Relaxed structures: P6/mmm LaCu2(0001) on Fm-3m MgO(100)

5 cells of LaCu2(0001) on 9 of MgO(100), with [11-20] along [001]; the film is strained by +1.5% and −2.3% in the plane and +0.9% along its normal. The learned potential PET-MAD placed the film on the substrate, for up to three pairs of terminations. DFT then relaxed up to 6 Å on each side of the interface, with the rest of the substrate held and the rest of the film rigid, and the same atoms of each slab alone.

The interface (30 Cu, 15 La, 81 Mg and 81 O atoms), relaxed in r2SCAN+rVV10:
207
Lattice="2.9591 2.9591 0 -14.7953 11.8363 0 0 0 43.2" pbc="T T F"
O -1.482 1.479 7.374
O 1.477 1.479 7.374
Mg -2.962 2.959 7.39
Mg -0.003 2.959 7.39
Mg 2.956 2.959 7.39
O -4.441 4.438 7.374
O -1.482 4.438 7.374
Mg -5.921 5.918 7.39
Mg -2.962 5.918 7.39
O -7.4 7.398 7.374
O -4.441 7.397 7.374
Mg -8.88 8.877 7.39
Mg -5.921 8.877 7.39
O -10.359 10.357 7.374
O -7.4 10.357 7.374
Mg -11.839 11.836 7.39
Mg -8.88 11.836 7.39
O -10.359 13.316 7.374
Mg -1.482 1.479 9.478
Mg 1.477 1.479 9.478
O -2.962 2.958 9.497
O -0.003 2.958 9.497
O 2.956 2.958 9.497
Mg -4.441 4.439 9.478
Mg -1.482 4.439 9.478
O -5.921 5.918 9.497
O -2.962 5.918 9.497
Mg -7.4 7.397 9.478
Mg -4.441 7.397 9.478
O -8.88 8.877 9.497
O -5.921 8.877 9.497
Mg -10.359 10.357 9.478
Mg -7.4 10.357 9.478
O -11.839 11.836 9.497
O -8.88 11.836 9.497
Mg -10.359 13.316 9.478
O -1.481 1.479 11.59
O 1.478 1.479 11.59
Mg -2.961 2.959 11.573
Mg -0.002 2.959 11.573
Mg 2.957 2.959 11.573
O -4.44 4.438 11.59
O -1.481 4.438 11.59
Mg -5.92 5.918 11.573
Mg -2.961 5.918 11.573
O -7.399 7.397 11.59
O -4.44 7.397 11.59
Mg -8.879 8.877 11.573
Mg -5.92 8.877 11.573
O -10.358 10.356 11.59
O -7.399 10.356 11.59
Mg -11.838 11.836 11.573
Mg -8.879 11.836 11.573
O -10.358 13.315 11.59
O 0 0 13.673
Mg -1.479 1.48 13.673
Mg 1.48 1.479 13.673
O -2.959 2.959 13.673
O 0 2.959 13.673
Mg -4.439 4.439 13.673
Mg -1.479 4.439 13.673
O -5.918 5.918 13.673
O -2.959 5.918 13.673
Mg -7.398 7.398 13.673
Mg -4.439 7.398 13.673
O -8.877 8.877 13.673
O -5.918 8.877 13.673
Mg -10.357 10.357 13.673
Mg -7.398 10.357 13.673
O -11.836 11.836 13.673
O -8.877 11.836 13.673
Mg -10.357 13.316 13.673
Mg 0 0 15.765
O -1.479 1.48 15.765
O 1.48 1.479 15.765
Mg -2.959 2.959 15.765
Mg 0 2.959 15.765
O -4.439 4.439 15.765
O -1.479 4.439 15.765
Mg -5.918 5.918 15.765
Mg -2.959 5.918 15.765
O -7.398 7.398 15.765
O -4.439 7.398 15.765
Mg -8.877 8.877 15.765
Mg -5.918 8.877 15.765
O -10.357 10.357 15.765
O -7.398 10.357 15.765
Mg -11.836 11.836 15.765
Mg -8.877 11.836 15.765
O -10.357 13.316 15.765
O 0 0 17.858
Mg -1.479 1.48 17.858
Mg 1.48 1.479 17.858
O -2.959 2.959 17.858
O 0 2.959 17.858
Mg -4.439 4.439 17.858
Mg -1.479 4.439 17.858
O -5.918 5.918 17.858
O -2.959 5.918 17.858
Mg -7.398 7.398 17.858
Mg -4.439 7.398 17.858
O -8.877 8.877 17.858
O -5.918 8.877 17.858
Mg -10.357 10.357 17.858
Mg -7.398 10.357 17.858
O -11.836 11.836 17.858
O -8.877 11.836 17.858
Mg -10.357 13.316 17.858
O -10.354 10.355 19.947
O -10.36 13.319 19.948
Mg -0.001 0.001 19.954
O -1.479 1.48 19.96
O 1.475 1.484 19.954
Mg -2.958 2.958 19.96
Mg 0 2.959 19.958
O -4.44 4.441 19.957
O -1.478 4.437 19.959
Mg -5.92 5.92 19.963
Mg -2.959 5.919 19.957
O -7.397 7.397 19.965
O -4.442 7.402 19.964
Mg -8.876 8.877 19.954
Mg -5.917 8.877 19.961
O -7.392 10.351 19.956
Mg -11.838 11.838 19.952
Mg -8.877 11.837 19.951
O -2.963 5.922 22.043
Mg -10.368 10.368 22.041
Mg -7.403 10.363 22.046
O -11.846 11.846 22.036
O -8.871 11.83 22.033
Mg -13.311 13.311 22.048
Mg -10.352 13.311 22.045
O -0.007 0.008 22.058
Mg -1.479 1.48 22.063
O -2.947 2.948 22.064
O 0.006 2.954 22.081
Mg -4.436 4.436 22.054
Mg -1.476 4.436 22.061
O -5.93 5.93 22.082
Mg -7.399 7.4 22.074
Mg -4.44 7.399 22.068
O -8.871 8.872 22.055
O -5.919 8.879 22.095
O -4.437 4.437 24.105
Mg -2.942 5.901 24.125
Mg -8.934 8.935 24.128
O -10.361 10.362 24.097
O -10.358 13.317 24.105
Mg -11.787 14.747 24.138
O -1.462 1.463 24.214
Mg -2.983 2.984 24.213
Mg -0.018 2.978 24.186
O -1.477 4.437 24.162
Mg -5.889 5.889 24.213
O -7.419 7.42 24.223
O -4.433 7.392 24.219
Mg -5.912 8.872 24.21
O -7.411 10.371 24.176
Mg -11.805 11.806 24.19
Mg -8.913 11.872 24.17
O -13.31 13.31 24.184
Cu -1.126 1.132 26.33
Cu 1.435 1.531 26.307
Cu -7.434 10.397 26.304
Cu -7.863 7.869 26.366
Cu -3.994 6.963 26.472
Cu -2.106 5.079 26.677
Cu -6.248 6.255 27.049
Cu -9.225 12.193 27.021
Cu -2.75 2.767 27.097
Cu -11.611 11.615 27.106
La -9.641 9.649 28.332
La -4.526 4.539 28.449
La -11.2 14.168 28.362
La -0.227 3.2 28.469
La -5.793 8.762 28.498
Cu -11.604 11.617 30.131
Cu -9.236 12.207 30.143
Cu -2.703 2.72 30.288
Cu -6.3 6.317 30.333
Cu -2.137 5.114 30.358
Cu -3.901 6.878 30.4
Cu -0.953 0.97 30.496
Cu 1.449 1.526 30.47
Cu -8.054 8.07 30.491
Cu -7.496 10.47 30.456
La -0.357 3.335 32.278
La -4.499 4.519 32.278
La -5.683 8.662 32.278
La -9.826 9.845 32.278
La -11.009 13.988 32.278
Cu -0.946 0.977 34.251
Cu 1.435 1.555 34.25
Cu -2.708 2.739 34.25
Cu -2.129 5.12 34.251
Cu -6.272 6.304 34.251
Cu -3.892 6.882 34.25
Cu -8.034 8.065 34.25
Cu -7.456 10.446 34.251
Cu -11.598 11.63 34.251
Cu -9.218 12.208 34.25
La -0.349 3.336 35.899
La -4.491 4.519 35.899
La -5.675 8.662 35.899
La -9.818 9.846 35.899
La -11.001 13.989 35.899

The strained slab of P6/mmm LaCu2(0001) alone (30 Cu and 15 La atoms), relaxed in r2SCAN+rVV10:
45
Lattice="2.9591 2.9591 0 -14.7953 11.8363 0 0 0 22.4" pbc="T T F"
Cu -2.719 2.763 6.546
Cu -2.152 5.147 6.546
Cu -6.295 6.331 6.547
Cu -3.903 6.907 6.548
Cu -0.967 1.004 6.553
Cu 1.423 1.58 6.552
Cu -8.046 8.091 6.551
Cu -7.478 10.473 6.551
Cu -11.62 11.657 6.553
Cu -9.23 12.233 6.553
La -0.366 3.365 8.33
La -4.506 4.546 8.328
La -5.689 8.688 8.329
La -9.832 9.872 8.332
La -11.017 14.016 8.333
Cu -0.969 1.009 10.297
Cu 1.426 1.574 10.299
Cu -2.716 2.758 10.299
Cu -2.152 5.151 10.297
Cu -6.294 6.333 10.298
Cu -3.899 6.899 10.296
Cu -8.041 8.082 10.298
Cu -7.477 10.476 10.299
Cu -11.621 11.661 10.3
Cu -9.225 12.226 10.3
La -0.361 3.36 12.204
La -4.504 4.544 12.204
La -5.688 8.686 12.204
La -9.83 9.87 12.204
La -11.014 14.013 12.204
Cu -0.95 1.002 14.176
Cu 1.43 1.58 14.176
Cu -2.713 2.764 14.176
Cu -2.134 5.145 14.176
Cu -6.277 6.328 14.176
Cu -3.896 6.907 14.176
Cu -8.039 8.09 14.176
Cu -7.46 10.471 14.176
Cu -11.603 11.655 14.176
Cu -9.223 12.233 14.176
La -0.353 3.361 15.825
La -4.496 4.544 15.825
La -5.679 8.687 15.825
La -9.822 9.871 15.825
La -11.006 14.013 15.825

The interface (30 Cu, 15 La, 81 Mg and 81 O atoms), relaxed in r2SCAN+rVV10:
207
Lattice="2.9591 2.9591 0 -14.7953 11.8363 0 0 0 43.2" pbc="T T F"
O -1.482 1.479 7.034
O 1.477 1.479 7.034
Mg -2.962 2.959 7.049
Mg -0.003 2.959 7.049
Mg 2.956 2.959 7.049
O -4.441 4.438 7.034
O -1.482 4.438 7.034
Mg -5.921 5.918 7.049
Mg -2.962 5.918 7.049
O -7.4 7.398 7.034
O -4.441 7.397 7.034
Mg -8.88 8.877 7.049
Mg -5.921 8.877 7.049
O -10.359 10.357 7.034
O -7.4 10.357 7.034
Mg -11.839 11.836 7.049
Mg -8.88 11.836 7.049
O -10.359 13.316 7.034
Mg -1.482 1.479 9.138
Mg 1.477 1.479 9.138
Mg -4.441 4.439 9.138
Mg -1.482 4.439 9.138
Mg -7.4 7.397 9.138
Mg -4.441 7.397 9.138
Mg -10.359 10.357 9.138
Mg -7.4 10.357 9.138
Mg -10.359 13.316 9.138
O -2.962 2.958 9.156
O -0.003 2.958 9.156
O 2.956 2.958 9.156
O -5.921 5.918 9.156
O -2.962 5.918 9.156
O -8.88 8.877 9.156
O -5.921 8.877 9.156
O -11.839 11.836 9.156
O -8.88 11.836 9.156
O -1.481 1.479 11.25
O 1.478 1.479 11.25
Mg -2.961 2.959 11.232
Mg -0.002 2.959 11.232
Mg 2.957 2.959 11.232
O -4.44 4.438 11.25
O -1.481 4.438 11.25
Mg -5.92 5.918 11.232
Mg -2.961 5.918 11.232
O -7.399 7.397 11.25
O -4.44 7.397 11.25
Mg -8.879 8.877 11.232
Mg -5.92 8.877 11.232
O -10.358 10.356 11.25
O -7.399 10.356 11.25
Mg -11.838 11.836 11.232
Mg -8.879 11.836 11.232
O -10.358 13.315 11.25
O 0 0 13.332
Mg -1.479 1.48 13.332
Mg 1.48 1.479 13.332
O -2.959 2.959 13.332
O 0 2.959 13.332
Mg -4.439 4.439 13.332
Mg -1.479 4.439 13.332
O -5.918 5.918 13.332
O -2.959 5.918 13.332
Mg -7.398 7.398 13.332
Mg -4.439 7.398 13.332
O -8.877 8.877 13.332
O -5.918 8.877 13.332
Mg -10.357 10.357 13.332
Mg -7.398 10.357 13.332
O -11.836 11.836 13.332
O -8.877 11.836 13.332
Mg -10.357 13.316 13.332
Mg 0 0 15.425
O -1.479 1.48 15.425
O 1.48 1.479 15.425
Mg -2.959 2.959 15.425
Mg 0 2.959 15.425
O -4.439 4.439 15.425
O -1.479 4.439 15.425
Mg -5.918 5.918 15.425
Mg -2.959 5.918 15.425
O -7.398 7.398 15.425
O -4.439 7.398 15.425
Mg -8.877 8.877 15.425
Mg -5.918 8.877 15.425
O -10.357 10.357 15.425
O -7.398 10.357 15.425
Mg -11.836 11.836 15.425
Mg -8.877 11.836 15.425
O -10.357 13.316 15.425
O 0 0 17.517
Mg -1.479 1.48 17.517
Mg 1.48 1.479 17.517
O -2.959 2.959 17.517
O 0 2.959 17.517
Mg -4.439 4.439 17.517
Mg -1.479 4.439 17.517
O -5.918 5.918 17.517
O -2.959 5.918 17.517
Mg -7.398 7.398 17.517
Mg -4.439 7.398 17.517
O -8.877 8.877 17.517
O -5.918 8.877 17.517
Mg -10.357 10.357 17.517
Mg -7.398 10.357 17.517
O -11.836 11.836 17.517
O -8.877 11.836 17.517
Mg -10.357 13.316 17.517
Mg -0.007 0.007 19.623
O -1.478 1.478 19.633
O 1.474 1.485 19.629
Mg -2.953 2.953 19.615
Mg 0.004 2.955 19.624
O -4.439 4.439 19.607
O -1.472 4.431 19.619
Mg -5.925 5.925 19.615
Mg -2.959 5.918 19.601
O -7.399 7.399 19.634
O -4.446 7.405 19.62
Mg -8.871 8.871 19.623
Mg -5.922 8.88 19.624
O -10.351 10.351 19.612
O -7.392 10.351 19.629
Mg -11.84 11.84 19.607
Mg -8.874 11.833 19.607
O -10.362 13.321 19.612
Mg 1.476 1.483 21.747
O -2.95 2.95 21.714
Mg -4.439 4.439 21.678
Mg -1.467 4.426 21.715
O -5.927 5.927 21.716
O -2.959 5.918 21.663
Mg -4.45 7.41 21.717
Mg -10.344 10.344 21.692
Mg -7.394 10.353 21.747
O -11.839 11.839 21.684
O -8.875 11.834 21.683
Mg -10.37 13.329 21.693
O -0.014 0.014 21.753
Mg -1.479 1.479 21.756
O 0.008 2.951 21.77
Mg -7.398 7.398 21.757
O -8.864 8.863 21.752
O -5.926 8.884 21.772
Mg -2.957 5.917 23.671
Mg -11.805 11.805 23.726
Mg -8.909 11.868 23.722
Mg -2.994 2.994 23.824
O -4.438 4.439 23.776
O -1.502 4.461 23.808
Mg -5.883 5.883 23.83
O -4.415 7.374 23.812
O -10.363 10.363 23.78
O -10.351 13.309 23.78
Mg -0.007 2.965 23.889
Mg -8.898 8.896 23.9
Mg -5.913 8.871 23.889
O -7.437 10.395 23.9
O -13.277 13.278 23.903
Mg -11.817 14.777 23.9
O -1.503 1.502 23.976
O -7.376 7.376 23.98
La -1.741 1.73 26.923
La -2.988 5.933 26.946
La -7.168 7.163 26.926
La -8.169 11.114 26.886
La -12.58 12.581 26.886
Cu -10.665 10.659 28.514
Cu -10.085 13.035 28.517
Cu 2.958 2.956 28.649
Cu -3.578 3.565 28.574
Cu -1.192 4.141 28.63
Cu -5.338 5.33 28.582
Cu -4.765 7.714 28.64
Cu -8.912 8.901 28.647
Cu 0.559 2.392 28.687
Cu -6.513 9.465 28.689
La -8.322 11.27 30.548
La -12.428 12.421 30.55
La -1.796 1.786 30.593
La -2.977 5.925 30.557
La -7.119 7.111 30.596
Cu 0.567 2.385 32.513
Cu 2.952 2.958 32.512
Cu -3.576 3.569 32.513
Cu -1.191 4.142 32.512
Cu -5.333 5.325 32.512
Cu -4.76 7.712 32.513
Cu -8.902 8.896 32.513
Cu -6.517 9.468 32.512
Cu -10.66 10.652 32.512
Cu -10.086 13.038 32.513
La -1.786 1.785 34.45
La -2.97 5.928 34.45
La -7.112 7.112 34.45
La -8.296 11.254 34.45
La -12.439 12.438 34.45
Cu 0 0.002 36.227
Cu 0.571 2.392 36.224
Cu -3.572 3.575 36.224
Cu -1.184 4.144 36.227
Cu -5.326 5.328 36.227
Cu -4.756 7.718 36.224
Cu -8.899 8.902 36.224
Cu -6.51 9.471 36.227
Cu -10.653 10.654 36.227
Cu -10.082 13.044 36.224

The strained slab of P6/mmm LaCu2(0001) alone (30 Cu and 15 La atoms), relaxed in r2SCAN+rVV10:
45
Lattice="2.9591 2.9591 0 -14.7953 11.8363 0 0 0 22.4" pbc="T T F"
La -1.787 1.79 6.548
La -2.971 5.932 6.548
La -7.114 7.116 6.548
La -8.297 11.259 6.548
La -12.44 12.442 6.548
Cu -0.001 0.005 8.228
Cu 0.57 2.393 8.228
Cu -3.573 3.576 8.228
Cu -1.184 4.148 8.228
Cu -5.327 5.331 8.228
Cu -4.756 7.719 8.228
Cu -8.899 8.903 8.228
Cu -6.511 9.474 8.228
Cu -10.653 10.658 8.228
Cu -10.083 13.045 8.228
La -1.788 1.792 10.186
La -2.971 5.934 10.186
La -7.114 7.118 10.186
La -8.298 11.261 10.186
La -12.44 12.444 10.186
Cu 0 0.009 12.102
Cu 0.573 2.396 12.103
Cu -3.569 3.58 12.103
Cu -1.184 4.152 12.102
Cu -5.327 5.336 12.102
Cu -4.753 7.722 12.103
Cu -8.896 8.906 12.103
Cu -6.51 9.479 12.102
Cu -10.653 10.662 12.102
Cu -10.079 13.049 12.103
La -1.779 1.796 14.039
La -2.963 5.938 14.039
La -7.106 7.122 14.039
La -8.289 11.265 14.039
La -12.432 12.448 14.039
Cu 0.007 0.012 15.817
Cu 0.577 2.402 15.814
Cu -3.566 3.586 15.814
Cu -1.177 4.155 15.817
Cu -5.32 5.338 15.817
Cu -4.749 7.729 15.814
Cu -8.892 8.912 15.814
Cu -6.503 9.481 15.817
Cu -10.646 10.665 15.817
Cu -10.075 13.055 15.814
